Crystal record: RbScGaF7 (Amm2)

This crystal was built from RbSc2F7 (Cmmm; itself a constructed crystal) by replacing 50% of the Sc by Ga in an ordered pattern.

How was it computed?
VASP relaxed the cell in r2SCAN, with PBE PAW potentials (F, Sc_sv, Ga_d, Rb_sv), a 520 eV cutoff, Gaussian smearing of 0.02 eV. That geometry also served for the hybrid HSE06 (VASP). A copy was also relaxed with PBEsol (VASP).

Computing times, on virtual CPUs of a shared AMD EPYC server
Method | k-points | One run
r2SCAN (VASP) | 5×5×7 | 4.3 min on 4 CPUs
PBEsol (VASP) | 5×5×7 | 4.5 min on 1 CPU
rSCAN (VASP) | 5×5×7 | 9.2 min on 2 CPUs
DD-r2SCANH (VASP) | 3×3×4 | 7.2 min on 16 CPUs
HSE06 (VASP) | 3×3×4 | 7.8 min on 16 CPUs
HSE06+BSE (VASP) | 4×4×5 | 10 min on 16 CPUs
One run is the wall time to compute the 10-atom cell from scratch, at fixed geometry with those k-points, plus any analysis of its bands, orbitals and charges, which differs between methods. One run of DD-r2SCANH (VASP) leaves out the run for its permittivity. Semilocal runs correct the energies, forces and stresses of HSE06 (VASP) for a coarse k-mesh, and a single run's time leaves them out. The time of a method with +BSE in its name includes its semilocal bands and screening, but not the run whose gap it borrows.

The HSE06 k-mesh is coarse, which can put its gap about 0.05 eV off.

Where are the atoms?
The crystal is orthorhombic (Amm2). Its primitive cell in fractional coordinates:
a, b, c = 6.203, 6.203, 3.978 Å; α, β, γ = 90°, 90°, 118.32°
F 0.5054 0.4946 0.5
F 0.6971 0.3029 0
F 0.2994 0.7006 0
F 0.0342 0.3325 0.5
F 0.9478 0.6533 0.5
F 0.3467 0.0522 0.5
F 0.6675 0.9658 0.5
Ga 0.6911 0.3089 0.5
Sc 0.3106 0.6894 0.5
Rb 0.0002 0.9998 0

What is known of its stability?
At 0 K, PBEsol finds no imaginary vibration at the zone centre, though the machine-learned potential SevenNet-l3i5 finds it unstable against strain.

What does the calculation predict?
Property | Method and value
Band gap (eV) | r2SCAN gives 5.79, HSE06 gives 7.28, PBEsol gives 4.83
Formation energy (eV/atom) | r2SCAN gives −3.467, PBEsol gives −3.197
Volume per atom (Å³) | r2SCAN gives 13.47, PBEsol gives 13.43
Mean static permittivity | PBEsol gives 10.4
Bulk modulus (GPa) | r2SCAN gives 93, PBEsol gives 87
Harmonic-mean electron mass (m_e) | r2SCAN gives 0.654, HSE06 gives 0.628, PBEsol gives 0.636

In r2SCAN the gap is direct; the valence edge is mainly F p. The hybrid DD-r2SCANH in the program VASP disagrees on the band gap, giving 10.36 eV. Excitons were added by the Bethe-Salpeter equation (HSE06+BSE, in VASP), on PBEsol bands moved rigidly to the gap of HSE06. In tests, such excitons' binding energies lay up to 35% above those of published calculations. The ions are held still. In a polar crystal their screening weakens the real binding, at times severalfold if it is well under 1 eV. The equation's k-mesh and limited bands can put its refractive index 5% off, or 10% near the absorption edge. HSE06's gap is often 1 to 3 eV too narrow in a wide-gap crystal, and about 1 eV in a thin film, which puts the excitons too low by as much, and an index up to 15% too high. In HSE06+BSE, the lowest direct exciton's binding energy is 1.52 eV, the lowest bright exciton's energy is 6.18 eV and the mean refractive index at 589 nm is 1.60. The binding energy counts from the smallest direct gap, and that exciton is dark or weak.